Relaxed structures: P4/mmm SrNb4O6(001) on Im-3m W(100)

5 cells of SrNb4O6(001) on 9 of W(100), with [2-10] along [001]; the film is strained by +1.8% and +1.8% in the plane and −0.8% along its normal. The learned potential PET-MAD placed the film on the substrate, for up to three pairs of terminations. DFT then relaxed up to 6 Å on each side of the interface, with the rest of the substrate held and the rest of the film rigid, and the same atoms of each slab alone.

The interface (40 Nb, 60 O, 10 Sr and 72 W atoms), relaxed in r2SCAN+rVV10:
182
Lattice="9.4765 0 0 0 9.4765 0 0 0 40.32" pbc="T T F"
W 1.586 1.579 6.595
W 4.745 1.579 6.595
W 7.904 1.579 6.595
W 1.586 4.738 6.595
W 4.745 4.738 6.595
W 7.904 4.738 6.595
W 1.586 7.897 6.595
W 4.745 7.897 6.595
W 7.904 7.897 6.595
W 0.002 0.001 7.99
W 3.161 0.001 7.99
W 6.32 0.001 7.99
W 0.002 3.159 7.99
W 3.161 3.159 7.99
W 6.32 3.159 7.99
W 0.002 6.318 7.99
W 3.161 6.318 7.99
W 6.32 6.318 7.99
W 1.58 1.579 9.641
W 4.739 1.579 9.641
W 7.898 1.579 9.641
W 1.58 4.738 9.641
W 4.739 4.738 9.641
W 7.898 4.738 9.641
W 1.58 7.897 9.641
W 4.739 7.897 9.641
W 7.898 7.897 9.641
W 0 0 11.185
W 3.159 0 11.185
W 6.318 0 11.185
W 0 3.159 11.185
W 3.159 3.159 11.185
W 6.318 3.159 11.185
W 0 6.318 11.185
W 3.159 6.318 11.185
W 6.318 6.318 11.185
W 1.589 1.579 12.769
W 4.751 1.591 12.785
W 7.904 1.574 12.789
W 1.579 4.738 12.787
W 4.744 4.748 12.779
W 7.892 4.729 12.779
W 1.57 7.898 12.768
W 4.732 7.903 12.79
W 7.885 7.886 12.785
W 3.173 0.016 14.315
W 6.318 0 14.348
W 0.021 3.14 14.335
W 3.186 3.179 14.335
W 6.331 3.157 14.339
W 3.139 6.337 14.335
W 6.305 6.32 14.339
W 9.45 6.298 14.335
W 9.462 9.461 14.315
W 1.683 1.534 15.889
W 4.723 4.736 15.933
W 7.912 4.741 15.932
W 1.476 7.942 15.888
W 7.945 1.551 15.975
W 4.789 1.652 16.004
W 1.58 4.739 15.971
W 7.847 7.825 16.003
W 4.691 7.925 15.975
W 0.295 2.887 17.439
W 2.863 6.593 17.441
W 6.319 0 17.458
W 3.235 0.198 17.48
W 6.605 3.198 17.501
W 3.344 3.387 17.548
W 9.291 6.089 17.548
W 6.033 6.28 17.501
W 9.402 9.279 17.48
Nb 5.231 1.794 19.296
Nb 7.409 7.683 19.295
O 3.452 0.782 19.537
O 0.625 1.99 19.534
O 2.539 7.488 19.533
O 9.187 8.696 19.537
O 6.32 0 19.558
O 7.072 3.017 19.55
O 4.115 3.594 19.56
Nb 9.118 3.914 19.64
Nb 3.525 5.564 19.639
O 8.525 5.883 19.56
O 5.567 6.462 19.551
Nb 1.58 0.003 19.677
O 1.583 4.738 19.77
Nb 6.32 0.001 21.611
Nb 3.462 0.923 21.642
O 8.2 0.969 21.635
Nb 0.612 1.927 21.597
Nb 7.215 2.849 21.59
Nb 5.426 6.63 21.59
Nb 2.553 7.55 21.596
O 4.44 8.509 21.635
Nb 9.179 8.556 21.642
O 2.518 2.822 21.728
Nb 4.404 3.765 21.653
Nb 1.582 4.74 21.714
O 6.32 4.739 21.667
Nb 8.236 5.713 21.653
O 0.646 6.657 21.729
Nb 1.581 0 23.702
O 6.322 0.002 23.737
O 3.486 0.936 23.742
O 0.624 1.894 23.739
Nb 5.385 1.886 23.689
O 7.255 2.852 23.73
O 4.422 3.779 23.749
Nb 9.138 3.788 23.717
Nb 3.501 5.689 23.717
O 8.222 5.702 23.749
O 5.384 6.626 23.73
O 2.542 7.586 23.739
Nb 7.254 7.592 23.69
O 9.153 8.541 23.742
O 1.581 4.739 23.806
O 8.217 0.948 25.774
O 2.531 2.844 25.774
O 6.322 4.739 25.774
O 0.635 6.634 25.774
O 4.426 8.53 25.774
Nb 6.322 0.002 25.854
Nb 3.479 0.95 25.853
Nb 0.636 1.897 25.854
Nb 7.27 2.846 25.853
Nb 4.427 3.793 25.854
Nb 1.584 4.741 25.853
Nb 8.218 5.688 25.854
Nb 5.374 6.636 25.853
Nb 2.532 7.583 25.854
Nb 9.165 8.532 25.853
Nb 1.584 0.001 27.781
Nb 5.375 1.897 27.781
Nb 9.165 3.792 27.781
Nb 3.479 5.687 27.781
Nb 7.27 7.583 27.781
O 6.324 0.002 27.967
O 3.478 0.95 27.965
O 0.638 1.897 27.967
O 7.269 2.845 27.965
O 4.429 3.793 27.967
O 1.583 4.741 27.965
O 8.22 5.688 27.967
O 5.374 6.636 27.965
O 2.534 7.583 27.967
O 9.164 8.531 27.965
Sr 8.279 0.974 29.633
Sr 2.593 2.869 29.633
Sr 6.384 4.765 29.633
Sr 0.698 6.66 29.633
Sr 4.489 8.555 29.633
O 5.314 1.872 29.882
O 9.104 3.768 29.882
O 3.418 5.663 29.882
O 7.209 7.558 29.882
O 1.523 9.453 29.882
Nb 1.685 0.063 31.808
O 6.446 0.072 31.819
O 3.496 0.974 31.787
O 0.76 1.967 31.819
Nb 5.475 1.958 31.808
O 7.286 2.869 31.787
O 4.55 3.863 31.819
Nb 9.266 3.854 31.808
O 1.601 4.764 31.787
Nb 3.58 5.749 31.808
O 8.341 5.758 31.819
O 5.391 6.66 31.787
Nb 7.371 7.644 31.808
O 2.655 7.653 31.819
O 9.182 8.555 31.787
Sr 8.458 1.083 33.354
Sr 2.772 2.979 33.354
Sr 6.562 4.874 33.354
Sr 0.876 6.769 33.354
Sr 4.667 8.665 33.354
O 5.173 1.796 33.712
O 8.964 3.692 33.712
O 3.278 5.587 33.712
O 7.069 7.483 33.712
O 1.383 9.378 33.712

The strained slab of P4/mmm SrNb4O6(001) alone (40 Nb, 60 O and 10 Sr atoms), relaxed in r2SCAN+rVV10:
110
Lattice="9.4765 0 0 0 9.4765 0 0 0 28" pbc="T T F"
O 6.324 0 6.957
O 3.481 0.947 6.957
O 0.638 1.895 6.957
O 7.271 2.842 6.957
O 4.429 3.79 6.957
O 1.585 4.738 6.957
O 8.219 5.686 6.957
O 5.376 6.633 6.957
O 2.534 7.581 6.957
O 9.167 8.528 6.957
Nb 1.586 0 7.064
Nb 5.377 1.895 7.064
Nb 9.167 3.791 7.064
Nb 3.481 5.685 7.064
Nb 7.272 7.581 7.064
Nb 6.323 0 8.97
Nb 3.481 0.947 8.97
Nb 0.637 1.895 8.97
Nb 7.272 2.843 8.97
Nb 4.428 3.791 8.97
Nb 1.586 4.738 8.97
Nb 8.219 5.685 8.97
Nb 5.376 6.633 8.97
Nb 2.533 7.581 8.97
Nb 9.167 8.529 8.97
O 8.219 0.947 9.106
O 2.533 2.843 9.106
O 6.324 4.738 9.106
O 0.638 6.633 9.106
O 4.428 8.528 9.106
Nb 1.585 -0.001 11.142
O 6.325 0 11.131
O 3.48 0.947 11.131
O 0.639 1.895 11.131
Nb 5.375 1.895 11.142
O 7.271 2.842 11.131
O 4.429 3.79 11.131
Nb 9.166 3.79 11.142
O 1.585 4.738 11.131
Nb 3.48 5.685 11.142
O 8.22 5.686 11.131
O 5.375 6.633 11.131
O 2.534 7.581 11.131
Nb 7.271 7.581 11.142
O 9.166 8.528 11.131
Nb 6.326 0.001 13.234
Nb 3.483 0.949 13.233
O 8.22 0.947 13.154
Nb 0.64 1.896 13.234
O 2.534 2.842 13.154
Nb 7.273 2.844 13.233
Nb 4.431 3.791 13.234
Nb 1.587 4.74 13.233
O 6.325 4.738 13.154
Nb 8.221 5.687 13.234
O 0.639 6.633 13.154
Nb 5.378 6.635 13.233
Nb 2.535 7.582 13.234
O 4.43 8.528 13.154
Nb 9.168 8.53 13.233
Nb 1.588 0 15.16
Nb 5.378 1.895 15.16
Nb 9.169 3.791 15.16
Nb 3.483 5.686 15.16
Nb 7.274 7.581 15.16
O 6.328 0.001 15.347
O 3.482 0.949 15.345
O 0.642 1.896 15.347
O 7.272 2.844 15.345
O 4.432 3.791 15.347
O 1.586 4.739 15.345
O 8.223 5.687 15.347
O 5.377 6.635 15.345
O 2.537 7.582 15.347
O 9.168 8.53 15.345
Sr 8.283 0.973 17.013
Sr 2.597 2.868 17.013
Sr 6.387 4.763 17.013
Sr 0.701 6.659 17.013
Sr 4.492 8.554 17.013
O 5.317 1.871 17.261
O 9.108 3.766 17.261
O 3.422 5.662 17.261
O 7.212 7.557 17.261
O 1.527 9.452 17.261
Nb 1.688 0.062 19.188
O 6.449 0.071 19.198
O 3.499 0.972 19.167
O 0.763 1.966 19.198
Nb 5.479 1.957 19.188
O 7.29 2.868 19.167
O 4.554 3.861 19.198
Nb 9.269 3.852 19.188
O 1.604 4.763 19.167
Nb 3.583 5.747 19.188
O 8.344 5.757 19.198
O 5.395 6.658 19.167
Nb 7.374 7.643 19.188
O 2.658 7.652 19.198
O 9.185 8.554 19.167
Sr 8.461 1.082 20.734
Sr 2.775 2.977 20.734
Sr 6.566 4.873 20.734
Sr 0.88 6.768 20.734
Sr 4.67 8.663 20.734
O 5.177 1.795 21.091
O 8.967 3.691 21.091
O 3.281 5.586 21.091
O 7.072 7.481 21.091
O 1.386 9.377 21.091

The interface (40 Nb, 60 O, 10 Sr and 72 W atoms), relaxed in r2SCAN+rVV10:
182
Lattice="9.4765 0 0 0 9.4765 0 0 0 40.32" pbc="T T F"
W 1.586 1.579 6.531
W 4.745 1.579 6.531
W 7.904 1.579 6.531
W 1.586 4.738 6.531
W 4.745 4.738 6.531
W 7.904 4.738 6.531
W 1.586 7.897 6.531
W 4.745 7.897 6.531
W 7.904 7.897 6.531
W 0.002 0.001 7.926
W 3.161 0.001 7.926
W 6.32 0.001 7.926
W 0.002 3.159 7.926
W 3.161 3.159 7.926
W 6.32 3.159 7.926
W 0.002 6.318 7.926
W 3.161 6.318 7.926
W 6.32 6.318 7.926
W 1.58 1.579 9.576
W 4.739 1.579 9.576
W 7.898 1.579 9.576
W 1.58 4.738 9.576
W 4.739 4.738 9.576
W 7.898 4.738 9.576
W 1.58 7.897 9.576
W 4.739 7.897 9.576
W 7.898 7.897 9.576
W 0 0 11.12
W 3.159 0 11.12
W 6.318 0 11.12
W 0 3.159 11.12
W 3.159 3.159 11.12
W 6.318 3.159 11.12
W 0 6.318 11.12
W 3.159 6.318 11.12
W 6.318 6.318 11.12
W 1.573 1.582 12.722
W 4.736 1.579 12.719
W 7.901 1.579 12.724
W 1.587 4.74 12.707
W 4.744 4.736 12.714
W 7.901 4.732 12.722
W 1.578 7.902 12.723
W 4.733 7.901 12.716
W 7.893 7.895 12.705
W 0.007 6.316 14.24
W 3.134 0.003 14.274
W 6.321 0.015 14.27
W 3.157 3.147 14.268
W 6.332 3.147 14.27
W 9.473 3.177 14.289
W 3.177 6.337 14.275
W 6.303 6.3 14.258
W 0.005 9.465 14.289
W 1.596 4.807 15.813
W 7.91 7.84 15.798
W 1.514 1.535 15.91
W 4.73 1.568 15.906
W 7.958 1.629 15.924
W 4.775 4.706 15.876
W 4.679 7.939 15.884
W 7.874 4.716 15.954
W 1.597 7.908 15.983
W 6.518 0.008 17.192
W 2.98 3.148 17.168
W 9.473 6.28 17.261
W 6.208 6.523 17.262
W 6.311 2.963 17.447
W 3.036 0.179 17.451
W 0.278 3.487 17.504
W 3.436 6.16 17.462
W 9.198 9.171 17.515
O 2.785 0.323 19.524
O 6.395 2.83 19.508
O 0.332 4.128 19.516
O 4.124 6.297 19.465
O 8.882 8.638 19.532
Sr 7.443 5.174 19.872
Sr 1.717 7.469 19.907
Sr 5.281 9.186 19.931
Sr 9.164 1.658 19.992
Sr 3.687 3.601 19.971
O 6.44 7.28 21.232
O 7.28 0.664 21.404
O 4.511 1.649 21.412
O 1.716 2.545 21.399
O 9.262 6.346 21.393
Nb 4.527 6.365 21.44
Nb 8.309 8.244 21.402
Nb 2.608 0.694 21.498
Nb 6.385 2.554 21.493
Nb 0.722 4.468 21.456
O 5.463 4.497 21.506
O 2.547 5.392 21.472
O 8.258 3.459 21.648
O 3.596 8.232 21.609
O 0.786 9.266 21.691
O 8.248 8.225 23.319
O 2.755 0.76 23.391
O 6.306 2.519 23.395
O 0.71 4.415 23.363
O 4.557 6.34 23.359
Sr 9.242 1.62 23.632
Sr 3.58 3.491 23.648
Sr 7.346 5.382 23.619
Sr 1.679 7.307 23.596
Sr 5.427 9.21 23.641
O 7.356 0.662 25.273
O 4.512 1.609 25.274
O 1.67 2.558 25.273
O 8.303 3.504 25.274
O 5.46 4.453 25.273
O 2.617 5.399 25.274
O 9.251 6.348 25.273
O 6.407 7.295 25.274
O 3.565 8.244 25.273
O 0.721 9.19 25.274
Nb 2.616 0.662 25.458
Nb 6.407 2.557 25.458
Nb 0.721 4.453 25.458
Nb 4.511 6.348 25.458
Nb 8.302 8.243 25.458
Nb 7.355 0.662 27.385
Nb 4.511 1.612 27.386
Nb 1.669 2.557 27.385
Nb 8.302 3.507 27.386
Nb 5.46 4.453 27.385
Nb 2.616 5.403 27.386
Nb 9.251 6.348 27.385
Nb 6.407 7.298 27.386
Nb 3.565 8.243 27.385
Nb 0.721 9.193 27.386
O 9.249 1.61 27.469
O 3.563 3.505 27.469
O 7.354 5.401 27.469
O 1.668 7.296 27.469
O 5.459 9.191 27.469
Nb 2.616 0.661 29.502
O 7.356 0.661 29.502
O 4.511 1.611 29.501
O 1.67 2.557 29.502
Nb 6.407 2.556 29.502
O 8.302 3.506 29.501
Nb 0.721 4.452 29.502
O 5.461 4.452 29.502
O 2.616 5.402 29.501
Nb 4.512 6.347 29.502
O 9.251 6.347 29.502
O 6.406 7.297 29.501
O 3.565 8.242 29.502
Nb 8.303 8.242 29.502
O 0.72 9.192 29.501
O 9.249 1.609 31.532
O 3.563 3.505 31.532
O 7.354 5.4 31.532
O 1.668 7.295 31.532
O 5.459 9.191 31.532
Nb 7.359 0.657 31.688
Nb 4.509 1.609 31.689
Nb 1.673 2.552 31.688
Nb 8.299 3.504 31.689
Nb 5.464 4.447 31.688
Nb 2.613 5.4 31.689
Nb 9.255 6.343 31.688
Nb 6.404 7.295 31.689
Nb 3.569 8.238 31.688
Nb 0.718 9.19 31.689
Nb 2.62 0.669 33.586
Nb 6.41 2.564 33.586
Nb 0.724 4.46 33.586
Nb 4.515 6.355 33.586
Nb 8.306 8.25 33.586
O 7.357 0.666 33.711
O 4.509 1.609 33.71
O 1.671 2.562 33.711
O 8.299 3.504 33.71
O 5.462 4.457 33.711
O 2.613 5.4 33.71
O 9.253 6.352 33.711
O 6.404 7.295 33.71
O 3.567 8.247 33.711
O 0.718 9.19 33.71

The strained slab of P4/mmm SrNb4O6(001) alone (40 Nb, 60 O and 10 Sr atoms), relaxed in r2SCAN+rVV10:
110
Lattice="9.4765 0 0 0 9.4765 0 0 0 28" pbc="T T F"
O 2.074 0.492 6.947
O 4.731 5.862 6.918
O 6.322 2.554 6.991
O 0.171 4.101 6.992
O 8.242 8.527 6.956
Sr 1.482 7.518 7.244
Sr 9.232 1.537 7.275
Sr 3.772 3.55 7.259
Sr 7.249 5.141 7.271
Sr 5.662 9.245 7.253
O 2.502 5.4 8.576
O 3.568 8.209 8.566
O 4.417 1.514 8.658
O 9.166 6.319 8.701
Nb 2.598 0.66 8.79
O 1.7 2.548 8.847
Nb 0.726 4.423 8.784
Nb 4.461 6.368 8.75
O 6.338 7.252 8.758
Nb 6.402 2.502 8.936
Nb 8.245 8.158 8.859
O 7.289 0.634 8.953
O 5.439 4.346 9.014
O 0.613 9.089 9.035
O 8.163 3.381 9.103
O 2.608 0.531 10.715
O 0.666 4.485 10.712
O 4.334 6.31 10.684
O 6.062 2.32 10.799
O 8.123 8.096 10.773
Sr 9.172 1.482 11.019
Sr 7.258 5.332 11.035
Sr 3.51 3.419 11.053
Sr 1.557 7.218 11.065
Sr 5.365 9.137 11.073
O 7.236 0.568 12.663
O 4.393 1.515 12.665
O 1.55 2.463 12.663
O 8.184 3.41 12.665
O 5.341 4.359 12.663
O 2.498 5.305 12.665
O 9.132 6.254 12.663
O 6.288 7.2 12.665
O 3.446 8.149 12.663
O 0.602 9.096 12.665
Nb 2.497 0.568 12.849
Nb 6.287 2.463 12.849
Nb 0.602 4.358 12.849
Nb 4.392 6.254 12.849
Nb 8.183 8.149 12.849
Nb 7.236 0.568 14.776
Nb 4.392 1.518 14.777
Nb 1.55 2.463 14.776
Nb 8.183 3.413 14.777
Nb 5.341 4.358 14.776
Nb 2.497 5.308 14.777
Nb 9.132 6.254 14.776
Nb 6.288 7.204 14.777
Nb 3.446 8.149 14.776
Nb 0.602 9.099 14.777
O 9.13 1.516 14.86
O 3.444 3.411 14.86
O 7.235 5.306 14.86
O 1.549 7.202 14.86
O 5.339 9.097 14.86
Nb 2.497 0.567 16.892
O 7.237 0.567 16.892
O 4.392 1.517 16.892
O 1.551 2.462 16.892
Nb 6.288 2.462 16.892
O 8.183 3.412 16.892
Nb 0.602 4.357 16.892
O 5.342 4.358 16.892
O 2.497 5.307 16.892
Nb 4.393 6.253 16.892
O 9.132 6.253 16.892
O 6.287 7.203 16.892
O 3.446 8.148 16.892
Nb 8.183 8.148 16.892
O 0.601 9.098 16.892
O 9.13 1.515 18.923
O 3.444 3.41 18.923
O 7.235 5.306 18.923
O 1.549 7.201 18.923
O 5.34 9.096 18.923
Nb 7.24 0.562 19.078
Nb 4.389 1.515 19.08
Nb 1.554 2.458 19.078
Nb 8.18 3.41 19.08
Nb 5.345 4.353 19.078
Nb 2.494 5.305 19.08
Nb 9.135 6.248 19.078
Nb 6.285 7.201 19.08
Nb 3.45 8.144 19.078
Nb 0.599 9.096 19.08
Nb 2.501 0.575 20.977
Nb 6.291 2.47 20.977
Nb 0.605 4.365 20.977
Nb 4.396 6.261 20.977
Nb 8.186 8.156 20.977
O 7.238 0.572 21.101
O 4.39 1.515 21.101
O 1.552 2.467 21.101
O 8.18 3.41 21.101
O 5.343 4.362 21.101
O 2.494 5.305 21.101
O 9.134 6.258 21.101
O 6.285 7.201 21.101
O 3.448 8.153 21.101
O 0.599 9.096 21.101
